Relaxed structures: Fm-3m PbF2(111) on Fd-3m Si(111)

7 cells of PbF2(111) on 9 of Si(111), with [12-3] along [10-1]; the film is strained by +4.5% and +4.5% in the plane and −4.6% along its normal. The learned potential PET-MAD placed the film on the substrate, for up to three pairs of terminations. DFT then relaxed up to 6 Å on each side of the interface, with the rest of the substrate held and the rest of the film rigid, and the same atoms of each slab alone.

The interface (84 F, 9 H, 42 Pb and 144 Si atoms), relaxed in r2SCAN+rVV10:
279
Lattice="11.5209 0 0 -5.7604 9.9774 0 0 0 57.6" pbc="T T F"
H 0.012 0.006 6.798
H 3.852 0.006 6.798
H 7.692 0.006 6.798
H -1.909 3.332 6.798
H 1.932 3.332 6.798
H 5.772 3.332 6.798
H -3.829 6.657 6.798
H 0.012 6.657 6.798
H 3.852 6.657 6.798
Si 0.009 0.004 8.292
Si 3.849 0.004 8.292
Si 7.689 0.004 8.292
Si -1.911 3.33 8.292
Si 1.929 3.33 8.292
Si 5.769 3.33 8.292
Si -3.832 6.656 8.292
Si 0.009 6.656 8.292
Si 3.849 6.656 8.292
Si 1.928 1.111 9.048
Si 5.768 1.111 9.048
Si 9.608 1.111 9.048
Si 0.008 4.437 9.048
Si 3.848 4.437 9.048
Si 7.688 4.437 9.048
Si -1.912 7.763 9.048
Si 1.928 7.763 9.048
Si 5.768 7.763 9.048
Si 1.929 1.112 11.397
Si 5.77 1.112 11.397
Si 9.61 1.112 11.397
Si 0.009 4.438 11.397
Si 3.85 4.438 11.397
Si 7.69 4.438 11.397
Si -1.911 7.764 11.397
Si 1.929 7.764 11.397
Si 5.77 7.764 11.397
Si 0.01 2.22 12.176
Si 3.85 2.22 12.176
Si 7.69 2.22 12.176
Si -1.91 5.546 12.176
Si 1.93 5.546 12.176
Si 5.77 5.546 12.176
Si -3.831 8.872 12.176
Si 0.01 8.872 12.176
Si 3.85 8.872 12.176
Si 0 2.217 14.523
Si 3.84 2.217 14.523
Si 7.681 2.217 14.523
Si -1.92 5.543 14.523
Si 1.92 5.543 14.523
Si 5.76 5.543 14.523
Si -3.84 8.869 14.523
Si 0 8.869 14.523
Si 3.84 8.869 14.523
Si 0 0 15.307
Si 3.84 0 15.307
Si 7.681 0 15.307
Si -1.92 3.326 15.307
Si 1.92 3.326 15.307
Si 5.76 3.326 15.307
Si -3.84 6.652 15.307
Si 0 6.652 15.307
Si 3.84 6.652 15.307
Si 0 0 17.659
Si 3.84 0 17.659
Si 7.681 0 17.659
Si -1.92 3.326 17.659
Si 1.92 3.326 17.659
Si 5.76 3.326 17.659
Si -3.84 6.652 17.659
Si 0 6.652 17.659
Si 3.84 6.652 17.659
Si 1.92 1.109 18.443
Si 5.76 1.109 18.443
Si 9.601 1.109 18.443
Si 0 4.434 18.443
Si 3.84 4.434 18.443
Si 7.681 4.434 18.443
Si -1.92 7.76 18.443
Si 1.92 7.76 18.443
Si 5.76 7.76 18.443
Si 1.92 1.109 20.794
Si 5.76 1.109 20.794
Si 9.601 1.109 20.794
Si 0 4.434 20.794
Si 3.84 4.434 20.794
Si 7.681 4.434 20.794
Si -1.92 7.76 20.794
Si 1.92 7.76 20.794
Si 5.76 7.76 20.794
Si 0 2.217 21.578
Si 3.84 2.217 21.578
Si 7.681 2.217 21.578
Si -1.92 5.543 21.578
Si 1.92 5.543 21.578
Si 5.76 5.543 21.578
Si -3.84 8.869 21.578
Si 0 8.869 21.578
Si 3.84 8.869 21.578
Si 0 2.217 23.93
Si 3.84 2.217 23.93
Si 7.681 2.217 23.93
Si -1.92 5.543 23.93
Si 1.92 5.543 23.93
Si 5.76 5.543 23.93
Si -3.84 8.869 23.93
Si 0 8.869 23.93
Si 3.84 8.869 23.93
Si 0 0 24.714
Si 3.84 0 24.714
Si 7.681 0 24.714
Si -1.92 3.326 24.714
Si 1.92 3.326 24.714
Si 5.76 3.326 24.714
Si -3.84 6.652 24.714
Si 0 6.652 24.714
Si 3.84 6.652 24.714
Si 7.681 0.005 27.071
Si 1.923 3.326 27.075
Si 5.74 3.314 27.072
Si 9.586 3.325 27.072
Si 7.662 6.63 27.081
Si 0 6.676 27.072
Si 3.848 6.652 27.072
Si -5.734 9.95 27.062
Si -1.925 9.973 27.065
Si 9.634 1.094 27.807
Si -0.012 4.451 27.821
Si -1.941 7.755 27.842
Si 1.924 1.108 27.863
Si 5.75 1.098 27.863
Si 3.835 4.443 27.873
Si 7.654 4.407 27.887
Si 5.757 7.746 27.893
Si 1.933 7.771 27.853
Si 9.676 1 30.149
Si 2.008 1.094 30.221
Si 5.693 1.052 30.231
Si 3.895 4.418 30.233
Si -0.032 4.482 30.181
Si -1.985 7.82 30.199
Si 1.956 7.844 30.219
Si 7.567 4.388 30.27
Si 5.756 7.732 30.26
Si 7.718 2.075 30.829
Si 0.054 2.23 30.832
Si 1.945 5.585 30.842
Si -2.025 5.572 30.86
Si -0.028 8.815 31.014
Si 3.858 2.241 31.128
Si -3.889 8.884 31.097
Si 5.722 5.561 31.208
Si 3.882 8.846 31.164
F 7.838 1.788 32.478
F 0.109 2.316 32.503
F -2.126 5.642 32.531
F 1.913 5.608 32.517
Pb 4.363 6.254 33.903
Pb -3.491 8.086 33.889
Pb 10.457 0.27 34.014
Pb 0.605 9.151 33.956
Pb 3.409 1.982 34.096
Pb 7.057 3.637 34.177
Pb -0.15 4.713 34.191
F 5.652 8.204 34.37
F -1.644 9.538 34.362
F 1.445 0.256 34.603
F 5.904 1.582 34.632
F 4.717 3.978 34.627
F -0.178 7.049 34.71
F 9.571 3.199 34.756
F 1.867 3.836 34.826
F 6.586 5.87 34.809
F 3.037 8.819 34.811
F 10.512 0.591 36.409
F 7.243 3.462 36.447
F 4.011 6.34 36.449
F -0.263 4.836 36.454
F 0.609 9.166 36.636
F -3.457 7.811 36.698
F 3.169 2.026 36.844
Pb 1.5 0.156 37.247
Pb -0.971 7.324 37.249
Pb 3.091 8.601 37.246
Pb 5.605 1.511 37.29
Pb 9.7 2.949 37.262
Pb 2.462 4.323 37.252
Pb 6.462 5.989 37.287
F 8.065 1.091 38
F 0.659 2.516 38
F 4.773 3.942 38
F -2.633 5.367 38
F 1.482 6.792 38
F 5.596 8.218 38
F -1.81 9.643 38
F 1.48 0.143 39.741
F 5.595 1.568 39.741
F 9.709 2.993 39.741
F 2.303 4.419 39.741
F 6.418 5.844 39.741
F -0.989 7.269 39.741
F 3.126 8.695 39.741
Pb 8.065 1.092 40.495
Pb 0.659 2.517 40.495
Pb 4.773 3.943 40.495
Pb -2.633 5.368 40.495
Pb 1.482 6.793 40.495
Pb 5.596 8.219 40.495
Pb -1.81 9.644 40.495
F 10.534 0.616 41.246
F 3.127 2.041 41.246
F 7.242 3.467 41.246
F -0.164 4.892 41.246
F 3.95 6.317 41.246
F -3.456 7.743 41.246
F 0.659 9.168 41.246
F 8.063 1.093 42.987
F 0.657 2.518 42.987
F 4.772 3.944 42.987
F -2.635 5.369 42.987
F 1.48 6.794 42.987
F 5.595 8.22 42.987
F -1.812 9.645 42.987
Pb 10.534 0.617 43.741
Pb 3.127 2.042 43.741
Pb 7.242 3.468 43.741
Pb -0.164 4.893 43.741
Pb 3.951 6.318 43.741
Pb -3.456 7.744 43.741
Pb 0.659 9.169 43.741
F 1.482 0.141 44.492
F 5.596 1.566 44.492
F 9.711 2.991 44.492
F 2.304 4.417 44.492
F 6.419 5.842 44.492
F -0.987 7.268 44.492
F 3.127 8.693 44.492
F 10.532 0.618 46.233
F 3.126 2.043 46.233
F 7.24 3.469 46.233
F -0.166 4.894 46.233
F 3.949 6.319 46.233
F -3.457 7.745 46.233
F 0.657 9.17 46.233
Pb 1.475 0.146 47.014
Pb 5.589 1.571 47.014
Pb 9.704 2.997 47.014
Pb 2.298 4.422 47.014
Pb 6.412 5.847 47.014
Pb -0.994 7.273 47.014
Pb 3.121 8.698 47.014
F 8.064 1.093 47.875
F 0.658 2.518 47.875
F 4.772 3.943 47.875
F -2.634 5.369 47.875
F 1.481 6.794 47.875
F 5.595 8.219 47.875
F -1.811 9.645 47.875
F 1.503 0.154 49.403
F 5.617 1.58 49.403
F 9.732 3.005 49.403
F 2.326 4.43 49.403
F 6.44 5.856 49.403
F -0.966 7.281 49.403
F 3.149 8.706 49.403
Pb 8.034 1.087 50.232
Pb 0.628 2.512 50.232
Pb 4.743 3.938 50.232
Pb -2.663 5.363 50.232
Pb 1.451 6.788 50.232
Pb 5.566 8.214 50.232
Pb -1.841 9.639 50.232
F 10.551 0.629 50.65
F 3.145 2.054 50.65
F 7.259 3.479 50.65
F -0.147 4.905 50.65
F 3.967 6.33 50.65
F -3.439 7.755 50.65
F 0.676 9.181 50.65

The strained slab of Fm-3m PbF2(111) alone (84 F and 42 Pb atoms), relaxed in r2SCAN+rVV10:
126
Lattice="11.5209 0 0 -5.7604 9.9774 0 0 0 30.24" pbc="T T F"
F 8.1 1.07 6.624
F 0.692 2.493 6.636
F 4.814 3.92 6.644
F -2.59 5.357 6.631
F 1.527 6.777 6.64
F 5.636 8.199 6.635
F -1.774 9.624 6.628
Pb 10.481 0.585 7.046
Pb 3.078 2.015 7.042
Pb 7.202 3.439 7.042
Pb -0.208 4.867 7.042
Pb 3.911 6.29 7.042
Pb -3.506 7.718 7.042
Pb 0.606 9.14 7.042
F 1.526 0.125 7.85
F 5.648 1.552 7.847
F 9.772 2.97 7.849
F 2.36 4.402 7.846
F 6.473 5.821 7.848
F 3.172 8.665 7.846
F -0.942 7.249 7.852
F 10.533 0.591 9.391
F 3.129 2.018 9.389
F 7.244 3.438 9.387
F -0.164 4.87 9.388
F 3.951 6.296 9.387
F -3.452 7.721 9.387
F 0.657 9.14 9.387
Pb 1.484 0.118 10.243
Pb 5.601 1.542 10.24
Pb 9.715 2.969 10.237
Pb 2.311 4.396 10.235
Pb 6.423 5.817 10.241
Pb -0.985 7.243 10.241
Pb 3.131 8.668 10.238
F 8.068 1.066 11.007
F 0.662 2.491 11.007
F 4.777 3.917 11.007
F -2.63 5.342 11.007
F 1.485 6.768 11.007
F 5.6 8.193 11.007
F -1.807 9.618 11.007
F 1.483 0.118 12.749
F 5.598 1.543 12.749
F 9.713 2.968 12.749
F 2.306 4.394 12.749
F 6.421 5.819 12.749
F -0.985 7.245 12.749
F 3.129 8.67 12.749
Pb 8.068 1.067 13.503
Pb 0.662 2.493 13.503
Pb 4.777 3.918 13.503
Pb -2.63 5.343 13.503
Pb 1.485 6.769 13.503
Pb 5.6 8.194 13.503
Pb -1.807 9.619 13.503
F 10.537 0.591 14.253
F 3.131 2.016 14.253
F 7.245 3.442 14.253
F -0.161 4.867 14.253
F 3.954 6.292 14.253
F -3.453 7.718 14.253
F 0.662 9.143 14.253
F 8.067 1.068 15.995
F 0.66 2.493 15.995
F 4.775 3.919 15.995
F -2.631 5.344 15.995
F 1.483 6.769 15.995
F 5.598 8.195 15.995
F -1.808 9.62 15.995
Pb 10.537 0.592 16.748
Pb 3.131 2.017 16.748
Pb 7.245 3.443 16.748
Pb -0.161 4.868 16.748
Pb 3.954 6.293 16.748
Pb -3.452 7.719 16.748
Pb 0.662 9.144 16.748
F 1.485 0.116 17.499
F 5.599 1.541 17.499
F 9.714 2.967 17.499
F 2.308 4.392 17.499
F 6.422 5.817 17.499
F -0.984 7.243 17.499
F 3.131 8.668 17.499
F 10.535 0.593 19.241
F 3.129 2.018 19.241
F 7.244 3.444 19.241
F -0.162 4.869 19.241
F 3.952 6.294 19.241
F -3.454 7.72 19.241
F 0.66 9.145 19.241
Pb 1.478 0.121 20.021
Pb 5.593 1.547 20.021
Pb 9.707 2.972 20.021
Pb 2.301 4.397 20.021
Pb 6.416 5.822 20.021
Pb -0.991 7.248 20.021
Pb 3.124 8.673 20.021
F 8.067 1.068 20.882
F 0.661 2.493 20.882
F 4.776 3.918 20.882
F -2.631 5.344 20.882
F 1.484 6.769 20.882
F 5.599 8.194 20.882
F -1.808 9.62 20.882
F 1.506 0.129 22.411
F 5.621 1.555 22.411
F 9.735 2.98 22.411
F 2.329 4.405 22.411
F 6.444 5.831 22.411
F -0.963 7.256 22.411
F 3.152 8.681 22.411
Pb 8.038 1.062 23.239
Pb 0.632 2.487 23.239
Pb 4.746 3.913 23.239
Pb -2.66 5.338 23.239
Pb 1.454 6.763 23.239
Pb 5.569 8.189 23.239
Pb -1.837 9.614 23.239
F 10.554 0.604 23.657
F 3.148 2.029 23.657
F 7.262 3.454 23.657
F -0.144 4.88 23.657
F 3.971 6.305 23.657
F -3.436 7.73 23.657
F 0.679 9.156 23.657
